Relaxed point defects in BaTm2Se4 (Pnma)

Each is one defect in a periodic cell, named by the atoms that it adds and removes. Nearby atoms may have rearranged, and its site needn't be the most stable one. Unless it was free, the lattice is the bulk crystal's, which may come from another functional.

One Se vacancy (Ba12Se47Tm24, charge +2), relaxed in r2SCAN+rVV10:
83
Lattice="0 -12.3556 0 -12.6377 0 0 0 0 -14.9123" pbc="T T T"
Se -11.072 -9.262 -14.541
Se -11.066 -5.148 -14.545
Se -11.072 -1.036 -14.542
Se -7.379 -9.251 -13.758
Se -7.366 -5.147 -13.813
Se -7.38 -1.043 -13.76
Tm -1.004 -9.263 -13.417
Tm -5.467 -7.198 -13.371
Tm -0.996 -5.147 -13.413
Tm -5.468 -3.096 -13.371
Tm -1.004 -1.031 -13.417
Tm -5.53 -11.324 -13.284
Ba -9.615 -11.329 -12.464
Se -3.725 -9.269 -12.528
Ba -9.61 -7.194 -12.478
Se -3.698 -5.147 -12.539
Ba -9.61 -3.105 -12.478
Se -3.725 -1.027 -12.529
Se -0.306 -11.325 -11.673
Se -0.304 -7.212 -11.664
Se -0.305 -3.08 -11.664
Se -6.599 -7.086 -10.751
Se -6.6 -3.207 -10.75
Se -6.693 -11.325 -10.624
Ba -3.275 -11.327 -9.945
Ba -3.272 -7.209 -9.914
Ba -3.273 -3.087 -9.913
Se -10.003 -9.286 -9.782
Se -10.035 -5.148 -9.824
Se -10.004 -1.011 -9.782
Tm -7.298 -9.063 -9.159
Tm -7.298 -1.231 -9.158
Tm -11.86 -11.327 -9.088
Tm -11.84 -7.201 -9.078
Tm -11.841 -3.099 -9.078
Tm -7.357 -5.148 -8.884
Se -1.083 -9.274 -8.564
Se -1.078 -5.148 -8.587
Se -1.083 -1.021 -8.564
Se -4.882 -9.357 -7.826
Se -4.77 -5.148 -7.808
Se -4.883 -0.938 -7.824
Se -7.916 -7.264 -7.113
Se -7.915 -3.032 -7.113
Se -11.422 -11.327 -6.345
Se -11.547 -7.187 -6.319
Se -11.547 -3.11 -6.319
Tm -5.336 -7.22 -5.973
Tm -5.336 -3.078 -5.971
Tm -5.009 -11.324 -5.861
Tm -0.726 -9.228 -5.829
Tm -0.82 -5.147 -5.834
Tm -0.726 -1.069 -5.83
Se -2.618 -7.24 -5.122
Se -2.618 -3.054 -5.12
Se -2.473 -11.326 -5.02
Ba -9.36 -5.148 -4.977
Ba -9.402 -9.219 -4.886
Ba -9.403 -1.077 -4.884
Se -6.08 -9.341 -4.283
Se -6.033 -5.149 -4.255
Se -6.079 -0.954 -4.284
Se -12.32 -9.264 -3.217
Se -12.341 -5.15 -3.236
Se -12.321 -1.035 -3.218
Ba -3.027 -5.147 -2.485
Ba -3.017 -9.256 -2.432
Ba -3.016 -1.036 -2.43
Se -8.937 -11.325 -2.35
Se -8.936 -7.211 -2.349
Se -8.935 -3.085 -2.35
Tm -7.123 -9.281 -1.598
Tm -7.13 -5.149 -1.641
Tm -7.124 -1.017 -1.599
Tm -11.648 -11.327 -1.453
Tm -11.657 -7.196 -1.467
Tm -11.657 -3.101 -1.467
Se -5.252 -7.215 -1.205
Se -5.251 -3.082 -1.204
Se -5.244 -11.327 -1.126
Se -1.581 -11.325 -0.348
Se -1.59 -7.201 -0.347
Se -1.59 -3.094 -0.348

One Se vacancy (Ba12Se47Tm24), relaxed in r2SCAN+rVV10:
83
Lattice="0 -12.3556 0 -12.6377 0 0 0 0 -14.9123" pbc="T T T"
Se -11.064 -5.15 -14.56
Se -11.062 -9.267 -14.546
Se -11.062 -1.032 -14.547
Se -7.398 -9.266 -13.781
Se -7.392 -5.147 -13.785
Se -7.398 -1.028 -13.781
Tm -0.99 -9.28 -13.406
Tm -1.001 -5.147 -13.441
Tm -0.992 -1.015 -13.409
Tm -5.525 -11.324 -13.291
Tm -5.521 -7.209 -13.297
Tm -5.522 -3.084 -13.295
Se -3.714 -5.148 -12.554
Se -3.712 -1.026 -12.551
Se -3.712 -9.27 -12.549
Ba -9.61 -11.329 -12.425
Ba -9.603 -7.208 -12.445
Ba -9.606 -3.092 -12.444
Se -0.309 -7.201 -11.681
Se -0.312 -3.092 -11.679
Se -0.284 -11.326 -11.62
Se -6.632 -11.325 -10.687
Se -6.634 -7.201 -10.692
Se -6.635 -3.094 -10.691
Ba -3.263 -11.328 -9.921
Ba -3.284 -7.212 -9.925
Ba -3.284 -3.085 -9.928
Se -10.038 -9.273 -9.801
Se -10.033 -5.148 -9.822
Se -10.038 -1.024 -9.801
Tm -11.84 -7.21 -9.071
Tm -11.841 -3.087 -9.072
Tm -11.812 -11.325 -8.93
Tm -7.323 -9.26 -8.947
Tm -7.323 -5.148 -8.931
Tm -7.324 -1.035 -8.948
Se -1.065 -9.274 -8.582
Se -1.077 -5.148 -8.591
Se -1.059 -1.02 -8.581
Se -4.753 -9.276 -7.824
Se -4.742 -5.148 -7.826
Se -4.754 -1.023 -7.823
Se -7.941 -11.326 -7.105
Se -7.894 -7.216 -7.082
Se -7.894 -3.081 -7.083
Se -11.569 -7.216 -6.318
Se -11.569 -3.08 -6.318
Tm -5.333 -11.326 -5.975
Tm -5.316 -7.208 -5.975
Tm -5.317 -3.088 -5.976
Tm -0.78 -9.306 -5.851
Tm -0.809 -5.148 -5.837
Tm -0.78 -0.992 -5.848
Se -2.599 -11.326 -5.093
Se -2.586 -7.238 -5.112
Se -2.587 -3.06 -5.113
Ba -9.404 -9.31 -5.02
Ba -9.358 -5.151 -4.999
Ba -9.406 -0.987 -5.023
Se -6.022 -9.268 -4.233
Se -6.001 -5.148 -4.225
Se -6.023 -1.029 -4.234
Se -12.308 -9.3 -3.264
Se -12.312 -1.002 -3.26
Se -12.33 -5.151 -3.237
Ba -3.034 -9.271 -2.47
Ba -3.032 -5.147 -2.474
Ba -3.035 -1.021 -2.471
Se -8.923 -11.327 -2.374
Se -8.926 -7.219 -2.387
Se -8.924 -3.079 -2.392
Tm -7.116 -9.271 -1.626
Tm -7.123 -5.149 -1.631
Tm -7.117 -1.029 -1.626
Tm -11.628 -11.327 -1.474
Tm -11.634 -7.217 -1.496
Tm -11.632 -3.083 -1.497
Se -5.239 -11.328 -1.134
Se -5.246 -7.208 -1.142
Se -5.245 -3.09 -1.14
Se -1.567 -11.326 -0.358
Se -1.567 -7.22 -0.371
Se -1.566 -3.076 -0.371

One Se vacancy (Ba12Se47Tm24, charge +1, atomic moments summing to 0.4 μB), relaxed in r2SCAN+rVV10:
83
Lattice="0 -12.3556 0 -12.6377 0 0 0 0 -14.9123" pbc="T T T"
Se -11.064 -9.266 -14.543
Se -11.064 -5.148 -14.549
Se -11.064 -1.033 -14.544
Se -7.387 -9.26 -13.769
Se -7.382 -5.148 -13.791
Se -7.388 -1.034 -13.769
Tm -1.001 -9.266 -13.427
Tm -0.997 -5.147 -13.422
Tm -1.001 -1.028 -13.427
Tm -5.525 -11.325 -13.288
Tm -5.497 -7.203 -13.329
Tm -5.498 -3.091 -13.33
Ba -9.608 -11.329 -12.45
Se -3.719 -9.267 -12.538
Ba -9.607 -7.203 -12.458
Se -3.708 -5.147 -12.542
Ba -9.606 -3.095 -12.456
Se -3.719 -1.03 -12.538
Se -0.307 -11.324 -11.676
Se -0.304 -7.212 -11.673
Se -0.306 -3.082 -11.673
Se -6.663 -11.325 -10.653
Se -6.621 -7.179 -10.7
Se -6.624 -3.114 -10.701
Ba -3.28 -11.327 -9.934
Ba -3.275 -7.207 -9.919
Ba -3.276 -3.089 -9.918
Se -10.011 -9.281 -9.784
Se -10.033 -5.149 -9.82
Se -10.012 -1.015 -9.783
Tm -11.848 -11.326 -9.08
Tm -11.84 -7.206 -9.073
Tm -11.84 -3.092 -9.074
Tm -7.306 -9.185 -9.025
Tm -7.306 -1.11 -9.024
Tm -7.336 -5.147 -8.915
Se -1.08 -9.27 -8.58
Se -1.074 -5.148 -8.586
Se -1.079 -1.025 -8.578
Se -4.803 -9.303 -7.827
Se -4.757 -5.149 -7.816
Se -4.803 -0.993 -7.828
Se -7.9 -7.232 -7.1
Se -7.901 -3.062 -7.099
Se -11.493 -11.326 -6.335
Se -11.552 -7.203 -6.315
Se -11.551 -3.093 -6.316
Tm -5.323 -7.213 -5.97
Tm -5.324 -3.084 -5.969
Tm -5.206 -11.326 -5.943
Tm -0.766 -9.252 -5.833
Tm -0.805 -5.147 -5.832
Tm -0.766 -1.044 -5.832
Se -2.584 -11.325 -5.089
Se -2.609 -7.224 -5.105
Se -2.61 -3.071 -5.104
Ba -9.345 -9.275 -4.976
Ba -9.356 -5.148 -4.985
Ba -9.346 -1.018 -4.977
Se -6.043 -9.303 -4.254
Se -6.04 -0.995 -4.254
Se -6.015 -5.149 -4.236
Se -12.317 -9.271 -3.234
Se -12.331 -5.15 -3.232
Se -12.317 -1.028 -3.233
Ba -3.027 -9.263 -2.454
Ba -3.031 -5.147 -2.474
Ba -3.028 -1.028 -2.453
Se -8.931 -11.326 -2.361
Se -8.932 -7.215 -2.374
Se -8.93 -3.08 -2.376
Tm -7.124 -9.274 -1.613
Tm -7.13 -5.149 -1.632
Tm -7.124 -1.025 -1.613
Tm -11.641 -11.326 -1.471
Tm -11.644 -7.208 -1.479
Tm -11.644 -3.091 -1.48
Se -5.251 -7.212 -1.169
Se -5.25 -3.086 -1.168
Se -5.247 -11.326 -1.13
Se -1.578 -11.325 -0.361
Se -1.58 -7.204 -0.358
Se -1.58 -3.091 -0.359
